Relaxed structures from a DFT study of these cases:
- Mg (P63/mmc)
- pseudomorphic Mg on Ta(100)

They can include metastable forms and reference structures, such as a clean host or a free molecule. Learned potentials proposed many of the starting structures, and made any amorphous part.

Whole layers (MgTa10), relaxed in r2SCAN+rVV10 with the first 2 atoms held:
11
Lattice="3.2942 0 0 0 3.2942 0 0 0 36.8" pbc="T T F"
Ta 0 0 2
Ta 1.647 1.647 3.647
Ta 0 0 5.258
Ta 1.647 1.647 6.945
Ta 0 0 8.595
Ta 1.647 1.647 10.236
Ta 0 0 11.874
Ta 1.647 1.647 13.573
Ta 0 0 15.197
Ta 1.647 1.647 16.705
Mg 0 0 18.6

Whole layers (MgTa10), relaxed in PBEsol with the first 2 atoms held:
11
Lattice="3.2815 0 0 0 3.2815 0 0 0 36.6579" pbc="T T F"
Ta 0 0 1.992
Ta 1.641 1.641 3.633
Ta 0 0 5.237
Ta 1.641 1.641 6.917
Ta 0 0 8.554
Ta 1.641 1.641 10.192
Ta 0 0 11.821
Ta 1.641 1.641 13.509
Ta 0 0 15.128
Ta 1.641 1.641 16.628
Mg 0 0 18.517

Whole layers (MgTa10), relaxed in rev-vdW-DF2 with the first 2 atoms held:
11
Lattice="3.3005 0 0 0 3.3005 0 0 0 36.8703" pbc="T T F"
Ta 0 0 2.004
Ta 1.65 1.65 3.654
Ta 0 0 5.27
Ta 1.65 1.65 6.958
Ta 0 0 8.604
Ta 1.65 1.65 10.254
Ta 0 0 11.891
Ta 1.65 1.65 13.588
Ta 0 0 15.217
Ta 1.65 1.65 16.728
Mg 0 0 18.628

Whole layers (MgTa10), relaxed in RPBE with the first 2 atoms held:
11
Lattice="3.3392 0 0 0 3.3392 0 0 0 37.3027" pbc="T T F"
Ta 0 0 2.027
Ta 1.67 1.67 3.697
Ta 0 0 5.331
Ta 1.67 1.67 7.038
Ta 0 0 8.706
Ta 1.67 1.67 10.373
Ta 0 0 12.033
Ta 1.67 1.67 13.75
Ta 0 0 15.4
Ta 1.67 1.67 16.923
Mg 0 0 18.849

Whole layers (Mg2Ta10), relaxed in r2SCAN+rVV10 with the first 2 atoms held:
12
Lattice="3.2942 0 0 0 3.2942 0 0 0 36.8" pbc="T T F"
Ta 0 0 2
Ta 1.647 1.647 3.647
Ta 0 0 5.257
Ta 1.647 1.647 6.946
Ta 0 0 8.595
Ta 1.647 1.647 10.234
Ta 0 0 11.877
Ta 1.647 1.647 13.575
Ta 0 0 15.208
Ta 1.647 1.647 16.691
Mg 0 0 18.575
Mg 1.647 1.647 20.526

Whole layers (Mg2Ta10), relaxed in PBEsol with the first 2 atoms held:
12
Lattice="3.2815 0 0 0 3.2815 0 0 0 36.6579" pbc="T T F"
Ta 0 0 1.992
Ta 1.641 1.641 3.633
Ta 0 0 5.235
Ta 1.641 1.641 6.918
Ta 0 0 8.557
Ta 1.641 1.641 10.191
Ta 0 0 11.824
Ta 1.64 1.64 13.512
Ta 3.281 3.281 15.137
Ta 1.64 1.64 16.619
Mg 3.281 3.281 18.502
Mg 1.64 1.64 20.484

Whole layers (Mg2Ta10), relaxed in rev-vdW-DF2 with the first 2 atoms held:
12
Lattice="3.3005 0 0 0 3.3005 0 0 0 36.8703" pbc="T T F"
Ta 0 0 2.004
Ta 1.65 1.65 3.654
Ta 0 0 5.268
Ta 1.65 1.65 6.96
Ta 0 0 8.607
Ta 1.65 1.65 10.252
Ta 0 0 11.893
Ta 1.65 1.65 13.59
Ta 0 0 15.227
Ta 1.65 1.65 16.718
Mg 0 0 18.608
Mg 1.65 1.65 20.604

Whole layers (Mg2Ta10), relaxed in RPBE with the first 2 atoms held:
12
Lattice="3.3392 0 0 0 3.3392 0 0 0 37.3027" pbc="T T F"
Ta 0 0 2.027
Ta 1.67 1.67 3.697
Ta 0 0 5.33
Ta 1.67 1.67 7.04
Ta 0 0 8.708
Ta 1.67 1.67 10.372
Ta 0 0 12.036
Ta 1.67 1.67 13.752
Ta 0 0 15.412
Ta 1.67 1.67 16.91
Mg 0 0 18.836
Mg 1.67 1.67 20.845

Whole layers (Mg3Ta10), relaxed in r2SCAN+rVV10 with the first 2 atoms held:
13
Lattice="3.2942 0 0 0 3.2942 0 0 0 36.8" pbc="T T F"
Ta 0 0 2
Ta 1.647 1.647 3.647
Ta 0 0 5.256
Ta 1.647 1.647 6.945
Ta 0 0 8.594
Ta 1.647 1.647 10.236
Ta 0 0 11.878
Ta 1.647 1.647 13.574
Ta 0 0 15.208
Ta 1.647 1.647 16.687
Mg 0 0 18.562
Mg 1.647 1.647 20.519
Mg 0 0 22.583

Whole layers (Mg3Ta10), relaxed in PBEsol with the first 2 atoms held:
13
Lattice="3.2815 0 0 0 3.2815 0 0 0 36.6579" pbc="T T F"
Ta 0 0 1.992
Ta 1.641 1.641 3.633
Ta 0 0 5.235
Ta 1.641 1.641 6.916
Ta 0 0 8.554
Ta 1.641 1.641 10.191
Ta 0 0 11.823
Ta 1.641 1.641 13.508
Ta 0 0 15.135
Ta 1.641 1.641 16.614
Mg 0 0 18.491
Mg 1.641 1.641 20.484
Mg 0 0 22.564

Whole layers (Mg3Ta10), relaxed in rev-vdW-DF2 with the first 2 atoms held:
13
Lattice="3.3005 0 0 0 3.3005 0 0 0 36.8703" pbc="T T F"
Ta 0 0 2.004
Ta 1.65 1.65 3.654
Ta 0 0 5.268
Ta 1.65 1.65 6.958
Ta 0 0 8.605
Ta 1.65 1.65 10.253
Ta 0 0 11.893
Ta 1.65 1.65 13.587
Ta 0 0 15.226
Ta 1.65 1.65 16.714
Mg 0 0 18.598
Mg 1.65 1.65 20.597
Mg 0 0 22.695

Whole layers (Mg3Ta10), relaxed in RPBE with the first 2 atoms held:
13
Lattice="3.3392 0 0 0 3.3392 0 0 0 37.3027" pbc="T T F"
Ta 0 0 2.027
Ta 1.67 1.67 3.697
Ta 0 0 5.329
Ta 1.67 1.67 7.037
Ta 0 0 8.705
Ta 1.67 1.67 10.373
Ta 0 0 12.036
Ta 1.67 1.67 13.749
Ta 0 0 15.411
Ta 1.67 1.67 16.907
Mg 0 0 18.826
Mg 1.67 1.67 20.854
Mg 0 0 22.965

Whole layers (MgTa10, net moment 1.3 μB), relaxed in r2SCAN+rVV10 with the first 2 atoms held:
11
Lattice="3.2942 0 0 0 3.2942 0 0 0 36.8" pbc="T T F"
Ta 0 0 2
Ta 1.647 1.647 3.647
Ta 0 0 5.256
Ta 1.647 1.647 6.951
Ta 0 0 8.588
Ta 1.647 1.647 10.215
Ta 0 0 11.902
Ta 1.647 1.647 13.542
Ta 0 0 15.044
Mg 1.647 1.647 16.817
Ta 0 0 18.512

Whole layers (MgTa10, net moment 0.6 μB), relaxed in PBEsol with the first 2 atoms held:
11
Lattice="3.2815 0 0 0 3.2815 0 0 0 36.6579" pbc="T T F"
Ta 0 0 1.992
Ta 1.641 1.641 3.633
Ta 0 0 5.234
Ta 1.641 1.641 6.922
Ta 0 0 8.549
Ta 1.641 1.641 10.17
Ta 0 0 11.845
Ta 1.641 1.641 13.468
Ta 0 0 14.996
Mg 1.641 1.641 16.703
Ta 0 0 18.323

Whole layers (MgTa10, net moment 0.2 μB), relaxed in rev-vdW-DF2 with the first 2 atoms held:
11
Lattice="3.3005 0 0 0 3.3005 0 0 0 36.8703" pbc="T T F"
Ta 0 0 2.004
Ta 1.65 1.65 3.654
Ta 0 0 5.267
Ta 1.65 1.65 6.963
Ta 0 0 8.599
Ta 1.65 1.65 10.233
Ta 0 0 11.915
Ta 1.65 1.65 13.546
Ta 0 0 15.099
Mg 1.65 1.65 16.777
Ta 0 0 18.371

Whole layers (MgTa10, net moment 1 μB), relaxed in RPBE with the first 2 atoms held:
11
Lattice="3.3392 0 0 0 3.3392 0 0 0 37.3027" pbc="T T F"
Ta 0 0 2.027
Ta 1.67 1.67 3.697
Ta 0 0 5.329
Ta 1.67 1.67 7.043
Ta 0 0 8.702
Ta 1.67 1.67 10.352
Ta 0 0 12.056
Ta 1.67 1.67 13.722
Ta 0 0 15.242
Mg 1.67 1.67 17.059
Ta 0 0 18.773
